Relaxed structures from a DFT study of SF6 adsorbed on hydroxylated monoclinic HfO2(-111), with 2.3 terminal OH, 2.3 bridging OH and 2.3 H2O per nm²

They can include metastable forms and reference structures, such as a clean host or a free molecule. Learned potentials proposed many of the starting structures, and made any amorphous part.

A slab (F6H24Hf36O84S), relaxed in r2SCAN+rVV10 with the first 54 atoms held:
151
Lattice="11.8704 0 0 -4.9449 11.0328 0 0 0 32" pbc="T T F"
H 5.781 0.335 5.001
H 0.175 4.016 5.002
H 6.436 7.677 5
H 2.74 1.61 5.149
H 3.403 8.965 5.148
O 3.085 2.509 5.249
H 2.27 3.106 5.204
H 9.008 5.277 5.155
O -2.521 6.178 5.25
H 8.532 6.772 5.204
O 3.746 9.864 5.249
H 2.93 10.46 5.204
O 6.57 0.337 5.549
O 7.226 7.679 5.548
O 0.965 4.016 5.55
H 7.351 2.435 5.778
H 1.745 6.111 5.779
H -3.86 9.795 5.774
O 7.866 3.129 6.224
O 2.26 6.805 6.224
O -3.345 10.486 6.223
O 10.631 0.476 6.784
O 5.026 4.154 6.785
O -0.58 7.831 6.784
O 4.208 0.469 6.934
O -1.397 4.146 6.936
O 4.867 7.824 6.936
Hf 9.511 2.274 7.338
Hf 3.906 5.952 7.338
Hf -1.699 9.63 7.337
Hf 3.778 2.548 7.42
Hf -1.828 6.225 7.42
Hf 4.438 9.903 7.42
O 8.237 0.675 7.487
O 2.632 4.353 7.487
O -2.974 8.031 7.483
Hf 6.253 0.118 7.598
O 1.75 1.951 7.561
Hf 0.649 3.796 7.598
O 8.016 5.628 7.565
Hf 6.913 7.473 7.598
O 2.41 9.307 7.561
Hf 0.501 0.396 7.899
Hf 6.766 4.074 7.9
Hf 1.161 7.751 7.899
O 5.815 2.093 8.199
O 0.21 5.771 8.199
O 6.476 9.449 8.198
O -0.583 2.231 8.48
O 5.682 5.909 8.48
O 0.077 9.586 8.479
O 8.479 3.11 8.806
O 2.873 6.789 8.806
O -2.731 10.466 8.805
O 3.738 2.846 9.461
O -1.867 6.524 9.46
O 4.399 10.201 9.46
O 6.618 0.161 9.84
O 1.013 3.839 9.839
O 7.279 7.515 9.839
O 0.205 0.293 10.022
O 6.471 3.969 10.022
O 0.865 7.647 10.021
Hf 5.461 1.995 10.361
Hf -0.143 5.671 10.36
Hf 6.122 9.349 10.361
O 4.206 0.415 10.61
Hf -0.265 2.293 10.622
O -1.399 4.091 10.607
Hf 6.001 5.969 10.618
O 4.867 7.768 10.61
Hf 0.396 9.646 10.617
O 9.647 1.682 10.814
Hf 8.511 3.484 10.811
O 4.04 5.361 10.809
Hf 2.904 7.161 10.811
O -1.565 9.039 10.811
Hf -2.702 10.841 10.809
Hf 8.394 0.099 11.038
Hf 2.788 3.78 11.041
Hf -2.817 7.456 11.039
O 1.769 1.806 11.398
O 8.036 5.48 11.399
O 2.433 9.158 11.397
O 7.234 1.937 11.576
O 1.627 5.613 11.575
O -3.978 9.293 11.571
O 4.519 2.938 11.941
O -1.09 6.603 11.941
O 5.176 10.282 11.941
O -0.254 2.644 12.639
O 6.014 6.308 12.634
O 0.411 9.989 12.627
O 8.835 3.54 12.948
O 3.231 7.214 12.945
O -2.379 10.895 12.941
O 2.434 3.675 13.191
O -3.176 7.357 13.183
O 3.095 11.027 13.184
Hf 1.48 1.699 13.525
Hf 7.747 5.377 13.526
Hf 2.141 9.054 13.526
Hf 7.593 1.957 13.8
Hf 1.992 5.641 13.808
Hf -3.617 9.32 13.8
O 0.235 0.138 13.865
O 5.602 1.411 13.876
O 6.513 3.81 13.903
O 0.005 5.088 13.921
O 0.899 7.493 13.86
O 6.267 8.766 13.904
Hf 4.472 3.22 13.976
Hf -1.134 6.905 13.971
Hf 5.129 10.578 13.976
Hf -1.273 3.5 14.115
Hf 4.994 7.175 14.101
Hf -0.611 10.853 14.092
O 9.631 1.621 14.493
O 4.037 5.293 14.488
O -1.575 8.975 14.479
O 3.224 1.622 14.634
O -2.383 5.318 14.624
O 3.882 8.977 14.637
O 0.402 2.641 15.192
O 6.659 6.341 15.2
O 1.047 10.016 15.19
H 0.911 3.335 15.644
H 7.171 7.053 15.623
H 1.559 10.74 15.605
O 7.233 1.565 15.827
O -3.943 9.053 15.848
O 1.671 5.402 15.858
H 5.941 2.556 16.199
O 5.158 3.188 16.169
H 0.376 6.339 16.196
O -0.432 6.945 16.154
H -0.075 7.841 16.237
H 6.623 9.995 16.203
O 5.816 10.599 16.16
H 11.114 0.462 16.263
H 5.545 4.067 16.285
H 8.02 1.546 16.379
H 2.465 5.404 16.399
H -3.148 9.052 16.388
F -1.516 3.842 16.983
F 8.133 4.115 17.005
F -2.426 5.674 17.887
S 9.259 4.14 18.103
F 9.083 2.582 18.303
F -1.476 4.144 19.186
F 8.182 4.405 19.214

A slab (F6H24Hf36O84S), relaxed in r2SCAN+rVV10 with the first 54 atoms held:
151
Lattice="11.8704 0 0 -4.9449 11.0328 0 0 0 32" pbc="T T F"
H 5.781 0.335 5.001
H 0.175 4.016 5.002
H 6.436 7.677 5
H 2.74 1.61 5.149
H 3.403 8.965 5.148
O 3.085 2.509 5.249
H 2.27 3.106 5.204
H 9.008 5.277 5.155
O -2.521 6.178 5.25
H 8.532 6.772 5.204
O 3.746 9.864 5.249
H 2.93 10.46 5.204
O 6.57 0.337 5.549
O 7.226 7.679 5.548
O 0.965 4.016 5.55
H 7.351 2.435 5.778
H 1.745 6.111 5.779
H -3.86 9.795 5.774
O 7.866 3.129 6.224
O 2.26 6.805 6.224
O -3.345 10.486 6.223
O 10.631 0.476 6.784
O 5.026 4.154 6.785
O -0.58 7.831 6.784
O 4.208 0.469 6.934
O -1.397 4.146 6.936
O 4.867 7.824 6.936
Hf 9.511 2.274 7.338
Hf 3.906 5.952 7.338
Hf -1.699 9.63 7.337
Hf 3.778 2.548 7.42
Hf -1.828 6.225 7.42
Hf 4.438 9.903 7.42
O 8.237 0.675 7.487
O 2.632 4.353 7.487
O -2.974 8.031 7.483
Hf 6.253 0.118 7.598
O 1.75 1.951 7.561
Hf 0.649 3.796 7.598
O 8.016 5.628 7.565
Hf 6.913 7.473 7.598
O 2.41 9.307 7.561
Hf 0.501 0.396 7.899
Hf 6.766 4.074 7.9
Hf 1.161 7.751 7.899
O 5.815 2.093 8.199
O 0.21 5.771 8.199
O 6.476 9.449 8.198
O -0.583 2.231 8.48
O 5.682 5.909 8.48
O 0.077 9.586 8.479
O 8.479 3.11 8.806
O 2.873 6.789 8.806
O -2.731 10.466 8.805
O 3.738 2.848 9.461
O -1.867 6.526 9.46
O 4.399 10.202 9.459
O 6.619 0.162 9.839
O 1.014 3.839 9.839
O 7.279 7.515 9.839
O 0.206 0.293 10.022
O 6.471 3.97 10.022
O 0.864 7.647 10.022
Hf 5.461 1.995 10.361
Hf -0.143 5.672 10.36
Hf 6.122 9.349 10.36
O 4.205 0.415 10.605
Hf -0.265 2.294 10.622
O -1.4 4.091 10.603
Hf 6.001 5.969 10.619
O 4.867 7.768 10.608
Hf 0.396 9.647 10.617
O 9.647 1.683 10.818
Hf 8.511 3.486 10.811
O 4.041 5.361 10.812
Hf 2.904 7.161 10.811
O -1.564 9.039 10.814
Hf -2.702 10.841 10.809
Hf 8.394 0.1 11.038
Hf 2.787 3.78 11.041
Hf -2.817 7.456 11.039
O 1.769 1.807 11.398
O 8.036 5.481 11.399
O 2.433 9.158 11.394
O 7.234 1.939 11.574
O 1.627 5.613 11.574
O -3.978 9.293 11.571
O 4.516 2.932 11.942
O -1.093 6.599 11.942
O 5.174 10.28 11.939
O -0.248 2.655 12.638
O 6.017 6.314 12.633
O 0.415 9.999 12.626
O 8.837 3.547 12.948
O 3.232 7.217 12.943
O -2.377 10.9 12.94
O 2.434 3.678 13.193
O -3.174 7.356 13.187
O 3.091 11.027 13.183
Hf 1.481 1.701 13.525
Hf 7.748 5.379 13.528
Hf 2.143 9.056 13.522
Hf 7.597 1.961 13.798
Hf 1.992 5.645 13.808
O 0.897 7.496 13.844
Hf -3.615 9.323 13.8
O 0.236 0.14 13.86
O 5.606 1.413 13.892
O 6.51 3.815 13.888
O 0.006 5.091 13.93
O 6.269 8.767 13.905
Hf 4.473 3.223 13.977
Hf -1.133 6.907 13.973
Hf 5.13 10.579 13.973
Hf -1.273 3.502 14.115
Hf 4.995 7.178 14.099
Hf -0.611 10.857 14.092
O 9.638 1.613 14.468
O 4.038 5.295 14.486
O -1.573 8.979 14.474
O 3.223 1.625 14.635
O -2.382 5.316 14.638
O 3.882 8.979 14.636
O 0.393 2.64 15.2
O 6.656 6.341 15.2
O 1.043 10.008 15.194
H 7.17 7.049 15.627
H 1.558 10.72 15.619
H 0.905 3.331 15.654
O 7.261 1.625 15.833
O -3.939 9.061 15.848
O 1.677 5.433 15.86
O -0.416 6.992 16.146
H 5.957 2.593 16.203
O 5.161 3.209 16.167
H 0.388 6.383 16.198
H -0.054 7.888 16.2
H 6.625 10.004 16.201
O 5.82 10.609 16.157
H 11.121 0.471 16.253
H 5.53 4.096 16.281
H 8.053 1.592 16.376
H 2.474 5.434 16.399
H -3.144 9.06 16.389
F 9.915 3.366 16.96
F 7.944 4.401 17.183
F -2.059 5.439 17.787
S 9.136 4.083 18.158
F 8.467 2.699 18.513
F -1.537 3.74 19.116
F 8.365 4.764 19.343

A slab (F6H24Hf36O84S), relaxed in r2SCAN+rVV10 with the first 54 atoms held:
151
Lattice="11.8704 0 0 -4.9449 11.0328 0 0 0 32" pbc="T T F"
H 5.781 0.335 5.001
H 0.175 4.016 5.002
H 6.436 7.677 5
H 2.74 1.61 5.149
H 3.403 8.965 5.148
O 3.085 2.509 5.249
H 2.27 3.106 5.204
H 9.008 5.277 5.155
O -2.521 6.178 5.25
H 8.532 6.772 5.204
O 3.746 9.864 5.249
H 2.93 10.46 5.204
O 6.57 0.337 5.549
O 7.226 7.679 5.548
O 0.965 4.016 5.55
H 7.351 2.435 5.778
H 1.745 6.111 5.779
H -3.86 9.795 5.774
O 7.866 3.129 6.224
O 2.26 6.805 6.224
O -3.345 10.486 6.223
O 10.631 0.476 6.784
O 5.026 4.154 6.785
O -0.58 7.831 6.784
O 4.208 0.469 6.934
O -1.397 4.146 6.936
O 4.867 7.824 6.936
Hf 9.511 2.274 7.338
Hf 3.906 5.952 7.338
Hf -1.699 9.63 7.337
Hf 3.778 2.548 7.42
Hf -1.828 6.225 7.42
Hf 4.438 9.903 7.42
O 8.237 0.675 7.487
O 2.632 4.353 7.487
O -2.974 8.031 7.483
Hf 6.253 0.118 7.598
O 1.75 1.951 7.561
Hf 0.649 3.796 7.598
O 8.016 5.628 7.565
Hf 6.913 7.473 7.598
O 2.41 9.307 7.561
Hf 0.501 0.396 7.899
Hf 6.766 4.074 7.9
Hf 1.161 7.751 7.899
O 5.815 2.093 8.199
O 0.21 5.771 8.199
O 6.476 9.449 8.198
O -0.583 2.231 8.48
O 5.682 5.909 8.48
O 0.077 9.586 8.479
O 8.479 3.11 8.806
O 2.873 6.789 8.806
O -2.731 10.466 8.805
O 3.737 2.846 9.461
O -1.867 6.524 9.46
O 4.398 10.201 9.46
O 6.618 0.162 9.84
O 1.013 3.839 9.839
O 7.278 7.515 9.839
O 0.205 0.293 10.022
O 6.471 3.969 10.022
O 0.864 7.647 10.021
Hf 5.461 1.995 10.361
Hf -0.143 5.671 10.36
Hf 6.122 9.349 10.361
O 4.206 0.415 10.61
Hf -0.265 2.293 10.622
O -1.399 4.091 10.607
Hf 6 5.969 10.618
O 4.867 7.768 10.61
Hf 0.396 9.646 10.617
O 9.646 1.682 10.814
Hf 8.511 3.484 10.811
O 4.04 5.361 10.809
Hf 2.904 7.161 10.811
O -1.565 9.039 10.811
Hf -2.702 10.841 10.809
Hf 8.394 0.099 11.038
Hf 2.787 3.78 11.041
Hf -2.817 7.457 11.038
O 1.769 1.806 11.399
O 8.036 5.48 11.399
O 2.432 9.158 11.397
O 7.233 1.938 11.576
O 1.626 5.614 11.575
O -3.979 9.294 11.57
O 4.518 2.938 11.941
O -1.091 6.604 11.94
O 5.176 10.282 11.941
O -0.254 2.644 12.639
O 6.013 6.308 12.634
O 0.41 9.989 12.628
O 8.834 3.541 12.948
O 3.23 7.215 12.945
O -2.38 10.896 12.941
O 2.433 3.675 13.191
O -3.177 7.357 13.183
O 3.095 11.027 13.184
Hf 1.48 1.699 13.526
Hf 7.746 5.377 13.526
Hf 2.14 9.054 13.527
Hf 7.593 1.957 13.8
Hf 1.991 5.641 13.808
Hf -3.617 9.321 13.8
O 0.234 0.138 13.866
O 5.601 1.411 13.876
O 6.512 3.81 13.904
O 0.005 5.089 13.921
O 0.899 7.493 13.86
O 6.266 8.767 13.903
Hf 4.471 3.22 13.976
Hf -1.134 6.906 13.971
Hf 5.129 10.578 13.976
Hf -1.274 3.501 14.115
Hf 4.993 7.175 14.1
Hf -0.612 10.853 14.092
O 9.631 1.621 14.492
O 4.036 5.293 14.488
O -1.575 8.975 14.479
O 3.223 1.623 14.634
O -2.384 5.319 14.622
O 3.882 8.978 14.637
O 0.399 2.642 15.194
O 6.658 6.343 15.199
O 1.046 10.017 15.19
H 0.909 3.337 15.645
H 7.171 7.056 15.622
H 1.558 10.74 15.605
O 7.232 1.562 15.827
O -3.944 9.05 15.848
O 1.67 5.401 15.858
H 5.939 2.554 16.199
O 5.155 3.185 16.169
H 0.376 6.339 16.196
O -0.432 6.944 16.153
H -0.075 7.84 16.237
H 6.622 9.995 16.203
O 5.816 10.599 16.16
H 11.114 0.461 16.263
H 5.54 4.065 16.289
H 8.019 1.542 16.38
H 2.465 5.403 16.399
H -3.149 9.05 16.388
F -1.561 3.853 16.991
F 8.089 4.133 16.98
F -2.476 5.708 17.841
S 9.202 4.18 18.09
F 9.018 2.628 18.324
F -1.546 4.206 19.187
F 8.112 4.473 19.181

A slab (F6H24Hf36O84S), relaxed in r2SCAN+rVV10 with the first 54 atoms held:
151
Lattice="11.8704 0 0 -4.9449 11.0328 0 0 0 32" pbc="T T F"
H 5.781 0.335 5.001
H 0.175 4.016 5.002
H 6.436 7.677 5
H 2.74 1.61 5.149
H 3.403 8.965 5.148
O 3.085 2.509 5.249
H 2.27 3.106 5.204
H 9.008 5.277 5.155
O -2.521 6.178 5.25
H 8.532 6.772 5.204
O 3.746 9.864 5.249
H 2.93 10.46 5.204
O 6.57 0.337 5.549
O 7.226 7.679 5.548
O 0.965 4.016 5.55
H 7.351 2.435 5.778
H 1.745 6.111 5.779
H -3.86 9.795 5.774
O 7.866 3.129 6.224
O 2.26 6.805 6.224
O -3.345 10.486 6.223
O 10.631 0.476 6.784
O 5.026 4.154 6.785
O -0.58 7.831 6.784
O 4.208 0.469 6.934
O -1.397 4.146 6.936
O 4.867 7.824 6.936
Hf 9.511 2.274 7.338
Hf 3.906 5.952 7.338
Hf -1.699 9.63 7.337
Hf 3.778 2.548 7.42
Hf -1.828 6.225 7.42
Hf 4.438 9.903 7.42
O 8.237 0.675 7.487
O 2.632 4.353 7.487
O -2.974 8.031 7.483
Hf 6.253 0.118 7.598
O 1.75 1.951 7.561
Hf 0.649 3.796 7.598
O 8.016 5.628 7.565
Hf 6.913 7.473 7.598
O 2.41 9.307 7.561
Hf 0.501 0.396 7.899
Hf 6.766 4.074 7.9
Hf 1.161 7.751 7.899
O 5.815 2.093 8.199
O 0.21 5.771 8.199
O 6.476 9.449 8.198
O -0.583 2.231 8.48
O 5.682 5.909 8.48
O 0.077 9.586 8.479
O 8.479 3.11 8.806
O 2.873 6.789 8.806
O -2.731 10.466 8.805
O 3.738 2.846 9.46
O -1.867 6.525 9.461
O 4.398 10.201 9.46
O 6.618 0.159 9.839
O 1.013 3.84 9.84
O 7.278 7.517 9.839
O 0.205 0.291 10.021
O 6.47 3.971 10.022
O 0.865 7.647 10.022
Hf 5.461 1.994 10.361
Hf -0.144 5.673 10.361
Hf 6.122 9.349 10.36
O 4.207 0.413 10.61
Hf -0.264 2.291 10.617
O -1.399 4.093 10.61
Hf 6 5.971 10.623
O 4.866 7.769 10.607
Hf 0.395 9.646 10.618
O 9.646 1.683 10.812
Hf 8.509 3.486 10.809
O 4.041 5.36 10.814
Hf 2.906 7.162 10.812
O -1.565 9.039 10.809
Hf -2.701 10.839 10.811
Hf 8.393 0.101 11.038
Hf 2.789 3.777 11.039
Hf -2.818 7.458 11.041
O 1.773 1.803 11.397
O 8.034 5.484 11.399
O 2.431 9.158 11.399
O 7.232 1.938 11.57
O 1.628 5.615 11.576
O -3.979 9.291 11.575
O 4.516 2.927 11.941
O -1.087 6.616 11.941
O 5.175 10.281 11.94
O -0.249 2.635 12.628
O 6.011 6.322 12.639
O 0.408 9.986 12.634
O 8.831 3.54 12.941
O 3.23 7.218 12.948
O -2.375 10.892 12.944
O 8.034 0.002 13.183
O 2.435 3.672 13.184
O -3.172 7.353 13.191
Hf 1.48 1.699 13.526
Hf 7.745 5.376 13.526
Hf 2.141 9.055 13.526
Hf 7.593 1.965 13.8
Hf 1.988 5.635 13.801
Hf -3.614 9.319 13.808
O 0.239 0.138 13.86
O 5.606 1.411 13.903
O 6.5 3.816 13.866
O -0.004 5.089 13.876
O 0.907 7.488 13.904
O 6.271 8.766 13.921
Hf 4.469 3.223 13.976
Hf -1.134 6.898 13.976
Hf 5.132 10.584 13.971
Hf -1.271 3.498 14.093
Hf 4.992 7.178 14.115
Hf -0.611 10.852 14.1
O 9.636 1.62 14.479
O 4.026 5.299 14.493
O -1.568 8.97 14.488
O 3.222 1.623 14.636
O 9.489 5.3 14.635
O 3.882 8.997 14.622
O 0.386 2.661 15.19
O 6.666 6.319 15.193
O 1.053 10.019 15.199
H 0.898 3.385 15.605
H 7.175 7.014 15.645
H 1.566 10.732 15.622
O 7.267 1.696 15.848
O 1.628 5.242 15.827
O -3.934 9.08 15.858
H 11.136 0.485 16.237
H 5.963 2.639 16.203
O 5.156 3.244 16.16
H 0.335 6.233 16.199
O -0.448 6.865 16.169
H 6.641 10.017 16.196
O 5.833 10.622 16.153
H 5.51 4.139 16.263
H -0.062 7.745 16.287
H 8.062 1.695 16.388
H 2.415 5.223 16.38
H -3.14 9.082 16.399
F 4.734 7.54 16.985
F 2.511 7.797 16.985
F 3.804 9.379 17.854
S 3.628 7.847 18.091
F 3.46 6.291 18.313
F 4.755 7.875 19.183
F 2.54 8.12 19.189

A slab (F6H24Hf36O84S), relaxed in r2SCAN+rVV10 with the first 54 atoms held:
151
Lattice="11.8704 0 0 -4.9449 11.0328 0 0 0 32" pbc="T T F"
H 5.781 0.335 5.001
H 0.175 4.016 5.002
H 6.436 7.677 5
H 2.74 1.61 5.149
H 3.403 8.965 5.148
O 3.085 2.509 5.249
H 2.27 3.106 5.204
H 9.008 5.277 5.155
O -2.521 6.178 5.25
H 8.532 6.772 5.204
O 3.746 9.864 5.249
H 2.93 10.46 5.204
O 6.57 0.337 5.549
O 7.226 7.679 5.548
O 0.965 4.016 5.55
H 7.351 2.435 5.778
H 1.745 6.111 5.779
H -3.86 9.795 5.774
O 7.866 3.129 6.224
O 2.26 6.805 6.224
O -3.345 10.486 6.223
O 10.631 0.476 6.784
O 5.026 4.154 6.785
O -0.58 7.831 6.784
O 4.208 0.469 6.934
O -1.397 4.146 6.936
O 4.867 7.824 6.936
Hf 9.511 2.274 7.338
Hf 3.906 5.952 7.338
Hf -1.699 9.63 7.337
Hf 3.778 2.548 7.42
Hf -1.828 6.225 7.42
Hf 4.438 9.903 7.42
O 8.237 0.675 7.487
O 2.632 4.353 7.487
O -2.974 8.031 7.483
Hf 6.253 0.118 7.598
O 1.75 1.951 7.561
Hf 0.649 3.796 7.598
O 8.016 5.628 7.565
Hf 6.913 7.473 7.598
O 2.41 9.307 7.561
Hf 0.501 0.396 7.899
Hf 6.766 4.074 7.9
Hf 1.161 7.751 7.899
O 5.815 2.093 8.199
O 0.21 5.771 8.199
O 6.476 9.449 8.198
O -0.583 2.231 8.48
O 5.682 5.909 8.48
O 0.077 9.586 8.479
O 8.479 3.11 8.806
O 2.873 6.789 8.806
O -2.731 10.466 8.805
O 3.743 2.841 9.461
O -1.871 6.52 9.457
O 4.392 10.194 9.456
O 6.621 0.164 9.837
O 1.007 3.838 9.838
O 7.277 7.511 9.838
O 0.203 0.295 10.023
O 6.471 3.965 10.021
O 0.861 7.646 10.018
Hf 5.475 1.986 10.342
Hf 6.124 9.346 10.35
Hf -0.148 5.671 10.358
O 4.212 0.418 10.607
Hf -0.273 2.294 10.649
O -1.404 4.09 10.614
Hf 5.999 5.965 10.619
O 4.871 7.761 10.62
Hf 0.394 9.643 10.619
O 9.639 1.682 10.822
Hf 8.513 3.483 10.82
O 4.036 5.352 10.799
Hf 2.903 7.156 10.811
O -1.561 9.04 10.814
Hf -2.701 10.846 10.807
Hf 8.389 0.096 11.04
Hf 2.768 3.785 11.023
Hf -2.819 7.457 11.034
O 1.778 1.808 11.386
O 8.031 5.476 11.404
O 2.426 9.148 11.393
O 7.23 1.941 11.59
O 1.621 5.616 11.565
O -3.974 9.301 11.557
O 4.539 2.941 11.934
O -1.089 6.603 11.934
O 5.168 10.275 11.915
O 5.992 6.253 12.643
O 0.414 10.006 12.633
O -0.239 2.651 12.657
O 3.231 7.198 12.947
O -2.362 10.905 12.939
O 8.82 3.561 12.991
O 2.437 3.682 13.155
O -3.179 7.367 13.158
O 3.064 10.996 13.178
Hf 1.472 1.708 13.515
Hf 7.736 5.382 13.541
Hf 2.148 9.041 13.524
O 0.253 0.116 13.845
Hf 7.624 1.939 13.825
Hf 1.986 5.628 13.811
O 0.896 7.488 13.84
Hf -3.615 9.32 13.788
Hf 4.5 3.222 13.896
O 6.272 8.735 13.858
Hf 5.142 10.552 13.933
O 5.632 1.415 13.966
O 6.52 3.791 14.035
O -0.003 5.083 13.951
Hf -1.131 6.925 13.96
Hf 4.996 7.157 14.112
Hf -0.609 10.857 14.096
Hf -1.294 3.508 14.196
O 9.701 1.53 14.3
O 4.039 5.255 14.482
O -1.577 8.988 14.483
O 3.248 1.667 14.613
O -2.393 5.399 14.62
O 3.886 8.959 14.641
O 0.428 2.607 15.193
O 6.679 6.379 15.194
O 1.035 9.981 15.204
H 7.181 7.116 15.59
H 1.545 10.679 15.648
H 0.923 3.27 15.7
O -3.965 9.036 15.833
O 7.583 1.593 15.893
O 1.696 5.464 15.866
O 5.813 10.632 16.137
H 11.152 0.484 16.194
H 8.281 1.001 16.195
H 0.378 6.374 16.198
O -0.443 6.96 16.154
H -0.106 7.863 16.25
H 6.597 10.004 16.196
H 8.794 2.779 16.273
O 9.585 3.391 16.267
H 9.252 4.286 16.425
H 2.498 5.488 16.397
H -3.175 9.024 16.381
F 5.056 3.213 16.52
F 4.672 1.126 17.243
F 3.063 2.66 17.367
S 4.544 2.56 17.883
F 6.022 2.474 18.384
F 4.417 4.001 18.502
F 4.037 1.923 19.226
